Relaxed structures from a DFT study of an O vacancy near the interface of amorphous Al2O3 on amorphous In3GaZn2O8

They can include metastable forms and reference structures, such as a clean host or a free molecule. Learned potentials proposed many of the starting structures, and made any amorphous part.

A periodic cell (Al104Ga20In60O315Zn40, charge +1, net moment 1 μB), relaxed in HSE06:
539
Lattice="11 11 0 -11 11 0 0 0 26.1985" pbc="T T T"
O -3.45 9.5 0.195
O 0.296 10.051 0.195
Ga -5.707 16.117 0.216
O 0.359 21.076 0.191
O 7.547 9.355 0.257
In -2.883 3.501 0.433
In -2.761 14.59 0.425
In 2.459 3.709 0.647
O -5.498 7.317 0.622
In 2.584 14.781 0.682
Zn 6.939 11.136 0.797
Zn -3.983 11.244 0.82
Zn 3.56 11.31 0.789
Zn -7.36 11.359 0.77
O 6.164 6.779 0.86
Ga -5.265 5.477 1.012
O 5.989 14.058 1.038
O -5.016 14.344 1.015
In -1.543 20.201 1.042
O -1.818 5.128 1.058
In -1.651 9.064 1.088
O -1.976 16.32 1.134
In 3.41 18.503 1.11
O 1.242 18.693 1.143
In 3.241 7.466 1.2
O 1.167 7.731 1.169
O 3.747 5.317 1.256
In 0.014 5.983 1.441
O 3.889 16.263 1.377
In 0.003 16.972 1.513
Zn -0.005 2.391 1.632
Zn 0.098 13.409 1.618
O -1.864 2.259 1.704
O -7.753 9.714 1.738
O -1.78 13.39 1.748
O 3.217 9.635 1.778
O 3.28 13.006 1.894
O -7.709 13.088 1.897
Zn -9.676 9.72 1.975
Zn 1.274 9.786 1.961
Zn -3.2 17.513 2.03
O 0.989 3.976 2.265
O 1.061 14.988 2.287
O -1.586 7.47 2.412
O 5.842 11.035 2.41
O -5.142 11.223 2.369
O -1.625 18.623 2.412
O -2.176 10.54 2.519
O 8.859 10.554 2.557
O -10.148 11.801 2.575
O 0.869 11.786 2.578
O -4.528 5.703 2.749
In 5.402 13.042 2.706
In -5.587 13.223 2.664
Zn -2.585 5.705 2.755
O 3.911 7.249 3.13
O -7.088 7.327 3.127
Zn 4.142 5.257 3.364
Zn 4.239 16.104 3.383
Ga -0.706 11.09 3.477
Ga 10.317 11.078 3.545
Ga -8.661 12.558 3.466
Ga 2.369 12.564 3.495
Zn -2.125 2.698 3.551
O 0.553 6.501 3.617
In -6.783 9.446 3.595
O 0.193 9.439 3.632
In 4.254 9.488 3.608
Zn -2.061 13.802 3.604
O 0.545 17.494 3.63
O 0.234 20.434 3.646
O -3.811 13.024 3.905
O -1.585 4.493 4.045
O 7.187 12.903 3.953
O 4.837 14.419 4.043
O -6.124 14.651 4.008
Ga -0.827 7.729 4.117
Ga -0.829 18.696 4.139
O -4.875 8.991 4.159
In 7.261 10.721 4.191
In -3.771 10.771 4.151
In 0.627 4.433 4.314
O 6.101 8.993 4.297
O -7.516 11.351 4.282
O 3.53 11.361 4.309
Zn 2.365 18.049 4.311
Zn 2.288 7.098 4.351
O -1.312 15.375 4.369
In 0.774 15.431 4.389
O -0.933 1.5 4.629
In -4.595 6.967 4.601
O -0.982 12.436 4.61
In 6.494 6.986 4.72
O 2.847 16.231 4.735
O 2.676 5.264 4.801
O 1.77 2.61 4.873
O 1.773 13.563 4.902
O -2.487 7.161 5.001
O -2.425 18.189 5.12
O -8.06 8.686 5.247
O 2.898 8.713 5.214
Zn 1.133 9.508 5.394
Zn 1.191 20.481 5.393
O -2.259 10.198 5.623
O 8.84 10.205 5.596
In -4.732 13.898 5.574
In 6.255 13.926 5.569
O -4.182 5.038 5.664
O -4.194 16.02 5.687
O -0.199 8.11 5.893
O -0.12 19.078 5.912
Zn -6.729 11.567 6.04
O -4.719 11.559 5.96
O 6.328 11.554 6.027
In -2.07 4.984 6.071
Zn 4.309 11.644 6.076
In -2.13 15.954 6.121
In 3.003 3.984 6.312
O 0.124 4.882 6.291
O -5.8 7.022 6.316
O 5.142 6.981 6.325
Zn 1.122 1.621 6.502
In -1.825 12.077 6.492
In 9.127 12.09 6.487
Zn 1.147 12.606 6.522
O -6.553 13.488 6.533
In 2.873 15.095 6.487
O 0.867 15.878 6.502
O 4.443 13.559 6.587
O -2.929 2.98 6.733
In -2.154 8.428 6.842
O -2.964 13.952 6.753
O -9.86 10.688 6.859
O 1.03 10.677 6.878
In -2.028 19.436 6.883
Zn 0.336 6.604 7.081
In 3.858 8.315 7.128
Zn 0.487 17.604 7.102
In -7.101 8.316 7.156
Zn -5.188 5.481 7.306
Zn -5.195 16.48 7.336
O -0.44 13.268 7.366
O -0.432 2.101 7.476
O -1.686 6.422 7.635
O 4.298 10.338 7.599
O -6.698 10.355 7.612
O -1.524 17.27 7.62
O 2.094 2.817 7.775
O 1.765 7.785 7.86
O 7.216 8.723 7.94
O 2.136 13.638 7.88
O 1.851 18.85 7.903
O -3.825 8.795 8.017
In 6.451 10.748 7.991
In -4.563 10.795 7.97
O 4.122 4.733 8.109
O 4.108 15.794 8.137
Ga 0.906 9.486 8.243
Ga 0.951 20.518 8.233
O -2.63 11.589 8.392
O 8.37 11.559 8.409
In -7.003 13.541 8.68
In 4.042 13.51 8.701
O -0.797 20.085 8.742
O -0.836 9.139 8.811
In 7.757 13.795 8.839
O -4.216 4.822 8.909
O -5.064 12.731 8.889
O 5.966 12.705 8.928
In -3.237 13.779 8.852
O -4.181 15.843 8.909
In 0.332 3.014 9.125
In 0.363 14.002 9.103
O 4.373 8.043 9.213
Zn -2.416 5.611 9.251
O -6.61 8.102 9.268
Zn -2.339 16.567 9.26
O -1.601 3.858 9.721
O -1.587 14.81 9.744
Zn 2.254 7.526 9.819
In 6.557 8.12 9.824
O 1.851 9.648 9.824
Zn 2.268 18.556 9.847
In -4.457 8.211 9.924
O -9.192 9.693 9.863
In -7.048 10.146 9.882
In 3.995 10.092 9.87
O -7.745 12.099 9.993
In 4.794 5.209 10.075
O 6.12 10.147 10.144
O 3.374 12.05 10.06
In 4.794 16.233 10.075
O -4.933 10.257 10.198
In -1.741 11.081 10.193
In 9.198 11.125 10.244
O -0.085 12.24 10.216
O -0.163 1.318 10.342
Ga -0.859 19.067 10.332
O 1.771 3.771 10.4
O -2.526 7.208 10.416
Ga -0.873 8.055 10.358
O 1.778 14.786 10.401
O -2.498 18.187 10.376
O 0.508 6.922 10.641
Zn 1.576 11.449 10.642
O 0.517 17.94 10.642
Zn -9.507 11.465 10.681
O -6.398 14.257 10.697
O 4.599 14.281 10.709
Zn -5.053 12.593 10.905
O -3.041 12.666 10.888
Zn 5.916 12.679 10.943
O 7.929 12.714 10.91
O 3.188 6.333 11.052
O -5.011 6.53 11.147
O 5.991 6.527 11.127
O 3.187 17.347 11.064
O -1.184 9.516 11.533
Ga -8.035 13.802 11.548
O -1.188 20.526 11.504
Ga 2.959 13.824 11.558
In 1.39 16.341 11.843
In -1.809 2.999 11.889
In 1.396 5.333 11.856
In -1.832 13.989 11.891
O 3.717 9.537 12.022
O -7.289 9.555 12.03
Zn -3.163 17.429 12.14
Zn -3.167 6.418 12.162
In -6.536 7.504 12.296
In 4.467 7.492 12.291
O -8.918 12.352 12.314
O 2.074 12.364 12.293
O -0.187 15.001 12.424
O -0.187 4.023 12.454
O -3.078 15.567 12.62
O -3.061 4.563 12.653
O -4.782 8.57 12.704
O 6.203 8.553 12.739
O -5.669 12.238 12.693
O 5.339 12.224 12.712
O 2.896 4.133 12.828
Zn 5.498 10.339 12.829
Zn -5.499 10.352 12.813
O 2.892 15.149 12.836
O -0.988 1.421 13.308
Ga -1.103 8.971 13.314
O -0.99 12.411 13.289
Ga -1.094 19.978 13.294
O -2.331 7.589 13.522
O -2.321 18.599 13.491
Ga 0.831 1.46 13.611
Ga 0.827 12.455 13.588
In 2.443 9.443 13.656
In -8.551 9.459 13.668
O 0.607 19.4 13.739
O 0.601 8.392 13.755
O 0.878 5.681 14.022
O 3.388 7.524 14.006
O 0.859 16.688 13.988
O 3.397 18.538 14.014
Al -0.055 15.227 14.144
Al -0.057 4.233 14.18
Ga -5.109 13.05 14.21
Ga 5.898 13.038 14.23
Al -3.498 4.214 14.322
O -5.332 14.892 14.269
O 5.669 14.881 14.277
Al -3.494 15.22 14.295
Zn 3.831 4.473 14.372
O -3.298 13.42 14.448
Zn 3.838 15.475 14.376
O 7.703 13.419 14.484
In -3.899 8.513 14.598
In 7.119 8.518 14.597
O -9.663 10.969 14.573
O 1.349 10.972 14.556
O 0.931 2.897 14.75
O -4.663 10.456 14.69
O 6.352 10.465 14.698
O 0.938 13.898 14.722
O -1.593 9.943 14.83
O 9.412 9.942 14.818
Al 0.733 18.097 14.942
Al 0.732 7.097 14.964
O -1.558 15.489 15.042
O -1.55 4.487 15.105
In -1.864 12.086 15.199
In 9.143 12.087 15.216
O -3.728 5.688 15.397
O -3.722 16.695 15.374
O -7.958 9.378 15.737
O 3.048 9.378 15.725
Al 3.623 7.628 15.848
O 4.037 5.768 15.908
O -0.808 7.262 15.877
Al -7.381 7.628 15.858
O 5.608 7.679 15.946
O -5.748 12.575 15.936
O 4.036 16.767 15.914
O -0.811 18.26 15.853
Al -2.043 5.98 15.992
O -5.392 7.675 15.954
O 5.248 12.571 15.953
Al -2.028 16.962 15.955
O 1.909 6.879 16.228
O 1.902 17.868 16.21
O 3.006 3.527 16.288
Al -1.252 8.97 16.309
Al -9.194 10.531 16.272
Al 1.814 10.534 16.255
Al -4.855 11.065 16.306
Al 6.151 11.068 16.313
O 3.006 14.523 16.285
Al -1.245 19.968 16.294
Al -5.252 5.853 16.413
Al 5.755 5.854 16.392
Al 1.217 2.647 16.509
Al 1.225 13.643 16.474
O -2.936 8.467 16.624
O 8.067 8.486 16.615
O -0.619 2.069 16.692
Al 2.372 5.191 16.701
O -0.61 13.064 16.659
Al 2.373 16.19 16.703
O -3.169 11.403 16.786
O 7.833 11.41 16.8
O 0.279 9.732 16.924
O -8.956 12.146 16.888
O 2.047 12.147 16.886
O 0.271 20.725 16.939
O 0.645 4.322 17.049
Al -6.464 13.87 16.957
Al 4.534 13.871 16.967
O 0.652 15.303 17.047
O -5.271 15.185 17.229
O 5.717 15.186 17.247
Al -1.229 3.6 17.373
O -5.511 9.847 17.404
O 5.49 9.849 17.408
Al -1.209 14.577 17.381
Al -4.475 8.274 17.497
Al 6.526 8.277 17.477
O -2.094 16.165 17.538
O -2.113 5.186 17.58
O -2.948 13.891 17.805
O 8.033 13.908 17.821
O 3.839 7.749 17.868
O -7.168 7.752 17.865
O -4.399 6.412 17.981
O -4.373 17.416 17.951
Al -3.75 4.473 18.125
Al -3.724 15.461 18.08
O -8.426 10.268 18.225
O 2.585 10.266 18.219
Al -6.934 9.407 18.333
Al 4.069 9.401 18.333
Al -3.077 12.239 18.334
Al 7.917 12.255 18.341
O 2.536 5.306 18.455
O -6.808 13.035 18.452
O 4.196 13.041 18.468
O 2.539 16.306 18.456
Al 0.816 9.624 18.654
Al -8.471 12.145 18.71
Al 2.536 12.14 18.708
Al 0.82 20.629 18.675
O 1.42 2.586 18.811
O 1.43 13.573 18.839
Al 2.672 6.971 18.936
Al 2.691 17.966 18.957
Al 1.089 4.38 19.077
Al 1.098 15.371 19.08
O -0.81 3.508 19.177
O 1.297 8.011 19.151
O 6.806 8.559 19.233
O -4.532 11.639 19.154
O 6.463 11.639 19.161
O -0.798 14.494 19.178
O 1.313 19.01 19.163
O -4.202 8.552 19.254
O -0.871 9.101 19.254
O -0.858 20.107 19.29
O -1.665 11.899 19.355
O 9.314 11.909 19.374
O 0.036 16.765 19.441
Al -0.125 1.873 19.536
O 0.033 5.762 19.476
O -10.237 11.223 19.556
O 0.788 11.194 19.568
Al -0.108 12.856 19.556
Al -3.815 6.821 19.708
Al -3.796 17.834 19.664
O -3.51 15.747 19.837
O -3.538 4.758 19.884
Al -1.591 5.053 19.936
Al -0.36 7.453 19.91
Al -1.565 16.047 19.931
Al -0.348 18.449 19.905
O -2.098 6.822 20.032
Al -5.942 12.564 19.956
Al 5.069 12.581 19.975
O -2.091 17.812 20.027
O -6.498 9.387 20.129
O 4.519 9.371 20.142
Al 6.364 10.032 20.237
Al -1.523 10.368 20.25
Al -4.639 10.02 20.276
Al 9.465 10.378 20.263
O -7.678 11.912 20.405
O 3.325 11.904 20.409
O 3.368 6.822 20.549
O 3.415 17.794 20.555
O 5.888 6.407 20.809
O 1.847 4.319 20.918
O -5.09 6.412 20.904
O 1.822 15.327 20.918
O 7.94 10.207 21.044
O 5.89 13.841 21.011
O -5.136 13.871 20.963
O -3.039 10.254 21.05
Al -4.841 15.656 21.218
O 0.443 1.925 21.275
Al -6.197 7.8 21.293
Al 4.793 7.782 21.264
O 0.446 12.88 21.291
Al 6.108 15.649 21.345
Al -10.061 11.21 21.444
Al 0.983 11.157 21.449
O -5.451 11.399 21.359
O 5.543 11.374 21.368
O -8.952 9.838 21.54
Al -7.237 10.504 21.46
Al 3.811 10.528 21.458
O -1.223 4.646 21.626
O 0.128 7.436 21.627
O 2.132 9.776 21.584
O -1.138 15.623 21.605
O 0.136 18.432 21.617
Al 2.909 5.535 21.654
O -0.568 10.381 21.709
O 10.386 10.455 21.741
Al 2.929 16.513 21.657
O -4.856 8.833 21.943
O 6.129 8.753 21.998
Al 1.344 3.125 22.108
Al 1.38 14.081 22.086
O 4.329 15.577 22.242
O 4.374 4.712 22.298
Al -4.504 12.69 22.286
Al 6.475 12.651 22.348
Al 1.682 8.116 22.412
Al 1.671 19.169 22.384
Al 0.041 5.759 22.514
Al 0.117 16.746 22.494
O -7.407 8.289 22.581
Al -3.47 9.615 22.634
Al 7.525 9.562 22.624
O 3.653 8.042 22.688
O -2.862 13.338 22.706
O 8.132 13.272 22.721
O -3.788 15.917 22.676
O 1.817 6.271 22.829
O 1.867 17.32 22.81
O -3.875 4.852 22.874
Al -2.227 4.118 22.989
O 2.762 13.359 23
Al -2.162 15.13 22.959
O -8.262 13.493 23.073
O 0.544 4.041 23.336
O 3.974 10.811 23.297
O -7.056 10.948 23.256
O 0.659 15.038 23.339
O -2.044 8.929 23.431
Al -0.559 10 23.407
O -9.993 11.441 23.436
O 1.018 11.372 23.414
O -2.034 19.926 23.43
Al -0.571 21.027 23.427
O -4.01 11.113 23.53
Al 4.112 14.379 23.533
Al -6.856 14.457 23.52
O 6.928 10.991 23.554
O -5.475 13.361 23.649
O 5.549 13.364 23.713
O -1.211 16.881 23.715
O -1.266 5.893 23.754
O 0.718 8.784 23.871
Al 2.654 11.796 23.87
Al -8.364 11.892 23.865
O 0.703 19.815 23.852
O -6.072 6.446 24.128
Al -4.415 16.724 24.091
Al -6.925 7.922 24.219
Al -4.509 5.803 24.252
Al 4.07 7.758 24.338
Al -5.625 10.837 24.303
Al -2.42 12.563 24.265
Al 8.584 12.57 24.298
Al -1.755 18.4 24.336
Al -1.833 7.407 24.374
Al 5.376 10.606 24.366
O -1.171 11.335 24.524
O -1.719 3.361 24.627
O 9.831 11.34 24.579
O -1.646 14.368 24.601
O 4.989 6.275 24.653
O -3.477 18.099 24.663
O -3.535 7.206 24.767
O -5.695 9.145 24.781
Al 0.003 3.852 24.977
O 5.312 8.916 24.961
Al 0.09 14.791 24.962
O -4.325 15.401 25.24
Al 0.543 0.617 25.35
Al 0.52 11.567 25.337
O 3.957 14.308 25.314
O -6.898 14.585 25.329
O 2.728 7.955 25.427
O 2.749 19.054 25.356
O 2.33 11.524 25.535
O -8.641 11.682 25.549
Al -5.222 13.548 25.494
Al 0.896 8.392 25.637
O 7.429 12.706 25.629
Al 5.596 13.386 25.584
Al 0.954 19.384 25.619
O -4.382 4.799 25.69
O -3.497 12.777 25.674
O -0.845 7.775 25.773
Al -4.519 8.287 25.777
O 5.144 11.607 25.814
O -5.825 11.807 25.782
O 0.457 13.276 25.849
O -0.818 18.802 25.76
O 0.446 2.342 25.867
Al 6.589 8.035 25.856
O 0.951 4.952 25.971
O 0.913 15.913 26.03
